Relaxed surfaces of SnN2 (Pa-3)

Miller indices refer to the conventional cell with roughly a = 5.1 Å. A slab's termination, or an adsorbate's site, needn't be the most stable one. Unless it was free, the lattice is the bulk crystal's, which may come from another functional.

A (100) slab (24 N and 12 Sn atoms), relaxed in r2SCAN+rVV10:
36
Lattice="5.0783 0 0 0 5.0783 0 0 0 27.8315" pbc="T T F"
N 2.106 2.064 7.092
N 0.434 4.603 7.092
Sn 2.467 0.028 7.605
Sn 0.072 2.567 7.605
N 4.66 0.398 7.902
N 2.958 2.937 7.902
N 2.11 0.431 9.694
N 0.429 2.97 9.694
Sn 5.068 0.011 10.097
Sn 2.55 2.55 10.097
N 4.654 2.118 10.547
N 2.963 4.657 10.547
N 2.114 2.121 12.213
N 0.425 4.66 12.213
Sn 2.535 0.01 12.651
Sn 0.004 2.549 12.651
N 4.648 0.437 13.073
N 2.969 2.976 13.073
N 2.109 0.437 14.759
N 0.43 2.976 14.759
Sn 5.074 0.01 15.18
Sn 2.543 2.549 15.18
N 4.654 2.121 15.619
N 2.964 4.66 15.619
N 2.115 2.118 17.284
N 0.424 4.657 17.284
Sn 2.529 0.011 17.735
Sn 0.011 2.55 17.735
N 4.649 0.431 18.138
N 2.968 2.97 18.138
N 2.121 0.398 19.929
N 0.418 2.937 19.929
Sn 5.006 0.028 20.227
Sn 2.611 2.567 20.227
N 4.645 2.064 20.74
N 2.973 4.603 20.74

A (210) slab (40 N and 20 Sn atoms), relaxed in r2SCAN+rVV10:
60
Lattice="5.0783 0 0 0 11.3554 0 0 0 26.0181" pbc="T T F"
N 2.929 1.78 7.162
Sn 0.028 2.282 7.19
N 2.27 2.767 7.523
N 0.393 0.229 7.862
N 2.241 5.922 7.878
Sn 0.083 5.568 8.305
Sn 2.438 11.292 8.433
N 2.874 5.57 8.861
N 4.662 11.166 8.935
N 4.701 2.81 9.377
N 2.956 8.489 9.434
Sn 4.993 9.073 9.644
Sn 2.567 3.339 9.652
N 0.433 3.974 9.792
N 2.093 9.592 9.783
N 0.413 6.966 10.111
N 2.117 1.283 10.166
Sn 5.071 1.127 10.702
Sn 2.52 6.88 10.752
N 2.962 0.934 11.319
N 4.651 6.612 11.272
N 2.971 3.982 11.688
N 4.641 9.654 11.688
Sn 0.01 4.546 11.85
Sn 2.514 10.224 11.88
N 2.12 5.13 12.059
N 0.411 10.802 12.074
N 0.417 2.46 12.424
N 2.095 8.147 12.458
Sn 2.522 2.27 13.011
Sn 5.061 7.95 13.007
N 4.634 2.073 13.56
N 2.956 7.76 13.594
N 2.95 10.773 13.944
N 4.659 5.09 13.959
Sn 5.053 11.352 14.138
Sn 2.549 5.674 14.168
N 2.102 0.566 14.33
N 0.432 6.238 14.33
N 2.111 3.608 14.747
N 0.422 9.286 14.699
Sn 5.059 3.339 15.266
Sn 2.532 9.093 15.316
N 2.952 3.254 15.907
N 4.656 8.936 15.852
N 4.632 0.628 16.235
N 2.972 6.246 16.226
Sn 2.454 1.147 16.374
Sn 0.028 6.881 16.366
N 0.417 1.731 16.584
N 2.161 7.41 16.641
N 2.123 10.409 17.083
N 0.335 4.649 17.157
Sn 4.977 10.283 17.585
Sn 2.622 4.652 17.713
N 4.78 4.298 18.14
N 2.932 9.99 18.157
N 4.809 7.453 18.495
Sn 2.567 7.938 18.828
N 0.39 8.44 18.857

A (320) slab (64 N and 32 Sn atoms), relaxed in r2SCAN+rVV10:
96
Lattice="5.0783 0 0 0 18.31 0 0 0 25.0808" pbc="T T F"
N 2.805 17.279 7.018
Sn 5.05 2.804 7.101
Sn 2.656 11.887 7.144
N 2.883 2.275 7.218
N 2.17 3.244 7.439
N 2.34 6.63 7.38
Sn 0.144 6.281 7.81
N 4.664 11.77 7.871
N 4.703 14.927 7.948
Sn 2.581 15.554 7.978
N 0.387 0.938 8.097
N 0.373 15.873 8.204
Sn 2.439 0.409 8.399
N 2.947 6.265 8.355
N 2.966 9.218 8.571
Sn 5.017 9.922 8.72
N 2.16 13.485 8.733
N 2.112 10.347 8.775
N 4.632 0.638 9.16
N 4.668 3.667 9.187
Sn 0.037 13.208 9.298
N 0.438 4.834 9.445
Sn 2.547 4.14 9.451
N 0.444 7.842 9.451
N 2.97 13.309 9.919
N 2.922 16.296 10.017
Sn 2.541 7.844 10.121
Sn 5.012 16.951 10.098
N 2.106 2.178 10.164
N 2.07 17.476 10.197
N 4.679 7.617 10.641
Sn 5.074 2.102 10.728
N 4.665 10.658 10.73
Sn 2.547 11.278 10.753
N 0.43 11.841 10.948
N 0.38 14.874 10.857
N 2.95 1.992 11.345
N 2.989 5.067 11.356
Sn 0.026 5.645 11.451
Sn 2.498 14.784 11.483
N 2.14 6.245 11.59
N 2.119 9.285 11.644
N 4.627 14.661 12.051
N 4.626 17.735 12.071
Sn 2.508 0.003 12.17
Sn 0.005 9.159 12.214
N 0.405 0.6 12.319
N 0.43 3.649 12.262
N 2.969 9.027 12.819
N 2.944 12.076 12.762
Sn 2.544 3.517 12.867
Sn 5.047 12.674 12.91
N 2.087 13.251 13.01
N 2.088 16.325 13.03
N 4.658 3.391 13.436
N 4.679 6.431 13.491
Sn 2.565 7.031 13.63
Sn 5.038 16.202 13.598
N 0.45 7.609 13.725
N 0.411 10.684 13.736
N 2.969 0.835 14.133
N 2.919 16.112 14.223
Sn 0.007 1.398 14.328
N 2.126 2.019 14.351
N 2.14 5.059 14.44
Sn 2.535 10.574 14.353
N 4.645 10.498 14.917
N 4.609 13.51 14.883
Sn 0.002 4.832 14.96
Sn 2.473 14.036 14.983
N 0.383 14.69 15.064
N 0.431 17.677 15.161
N 2.983 4.835 15.63
N 2.977 7.842 15.635
Sn 0.008 8.536 15.63
Sn 2.576 17.778 15.783
N 2.129 9.009 15.894
N 2.092 12.038 15.92
N 4.651 2.329 16.306
N 4.699 17.502 16.348
Sn 2.478 2.754 16.361
N 0.426 3.458 16.51
N 0.408 6.411 16.725
Sn 4.978 12.267 16.681
N 2.912 15.113 16.877
N 2.926 11.738 16.984
Sn 0.041 15.433 17.103
N 2.164 16.059 17.133
N 2.125 0.906 17.21
Sn 2.683 6.395 17.271
N 4.709 9.433 17.642
N 4.879 6.046 17.7
Sn 0.117 0.789 17.937
N 0.344 10.401 17.863
Sn 2.511 9.872 17.98
N 0.266 13.707 18.063

A (201) slab (40 N and 20 Sn atoms), relaxed in r2SCAN+rVV10:
60
Lattice="5.0783 0 0 0 11.3554 0 0 0 25.6227" pbc="T T F"
N 2.513 1.663 6.956
Sn 0.021 9.012 7.503
N 2.192 9.654 7.704
Sn 2.66 3.471 7.813
N 2.923 8.727 7.988
N 4.698 3.691 8.273
N 2.107 5.484 8.281
Sn 2.602 0.339 8.512
N 0.474 0.536 8.763
N 4.701 10.874 8.819
Sn 0.06 5.582 8.926
N 0.388 7.728 9.341
N 2.948 5.88 9.398
Sn 0.01 2.356 9.886
N 2.121 2.875 9.864
Sn 2.503 7.898 10.017
N 2.983 1.734 10.177
N 4.646 8.114 10.496
N 2.13 10.012 10.467
N 0.442 5.122 10.998
Sn 0.011 10.225 11.045
Sn 2.568 4.538 11.159
N 4.675 3.977 11.37
N 0.423 0.958 11.624
N 2.95 10.384 11.6
N 2.109 7.374 12.081
Sn 2.541 1.141 12.201
Sn 5.071 6.804 12.269
N 2.961 6.245 12.488
N 4.66 1.316 12.773
N 2.121 3.226 12.85
N 0.422 9.653 13.135
Sn 0.002 3.401 13.421
Sn 2.532 9.094 13.354
N 4.648 8.524 13.542
N 2.963 3.584 13.999
N 0.411 5.514 14.023
N 2.135 0.565 14.253
Sn 0.029 0.004 14.463
Sn 2.55 5.672 14.577
N 2.981 10.775 14.625
N 2.107 7.783 15.126
N 4.67 5.886 15.156
N 0.444 2.808 15.446
Sn 5.042 8 15.606
Sn 2.549 2.186 15.737
N 4.66 1.667 15.759
N 0.409 10.018 16.225
N 2.928 8.169 16.281
Sn 2.599 10.316 16.697
N 2.162 5.024 16.804
N 3.013 4.006 16.86
Sn 0.063 4.203 17.111
N 2.159 0.851 17.35
N 4.647 10.414 17.341
N 0.384 7.171 17.635
Sn 0.121 1.071 17.809
N 4.731 6.243 17.918
Sn 2.56 6.885 18.12
N 5.053 2.879 18.666

A (100) slab (32 N and 16 Sn atoms), relaxed in r2SCAN+rVV10 with the first 16 atoms held:
48
Lattice="5.0783 0 0 0 5.0783 0 0 0 32.9098" pbc="T T F"
N 4.65 0.428 13.074
N 2.967 2.967 13.074
N 2.111 0.428 14.757
N 0.428 2.967 14.757
Sn 0 0 15.185
Sn 2.539 2.539 15.185
N 4.65 2.111 15.613
N 2.967 4.65 15.613
N 2.111 2.111 17.297
N 0.428 4.65 17.297
Sn 2.539 0 17.724
Sn 0 2.539 17.724
N 4.65 0.428 18.152
N 2.967 2.967 18.152
N 2.111 0.428 19.836
N 0.428 2.967 19.836
N 2.105 2.055 7.092
N 0.435 4.594 7.092
Sn 2.468 0.02 7.603
Sn 0.071 2.559 7.603
N 4.662 0.388 7.903
N 2.956 2.927 7.903
N 2.111 0.422 9.693
N 0.428 2.961 9.693
Sn 5.069 0.002 10.097
Sn 2.549 2.541 10.097
N 4.653 2.109 10.547
N 2.964 4.648 10.547
N 2.113 2.112 12.213
N 0.426 4.651 12.213
Sn 2.537 0 12.65
Sn 0.002 2.539 12.65
Sn 5.076 0 20.259
Sn 2.541 2.539 20.259
N 4.653 2.112 20.697
N 2.965 4.651 20.697
N 2.114 2.109 22.363
N 0.425 4.648 22.363
Sn 2.529 0.002 22.813
Sn 0.01 2.541 22.813
N 4.65 0.422 23.217
N 2.967 2.961 23.217
N 2.122 0.388 25.007
N 0.417 2.927 25.007
Sn 5.007 0.02 25.306
Sn 2.61 2.559 25.306
N 4.644 2.055 25.818
N 2.974 4.594 25.818
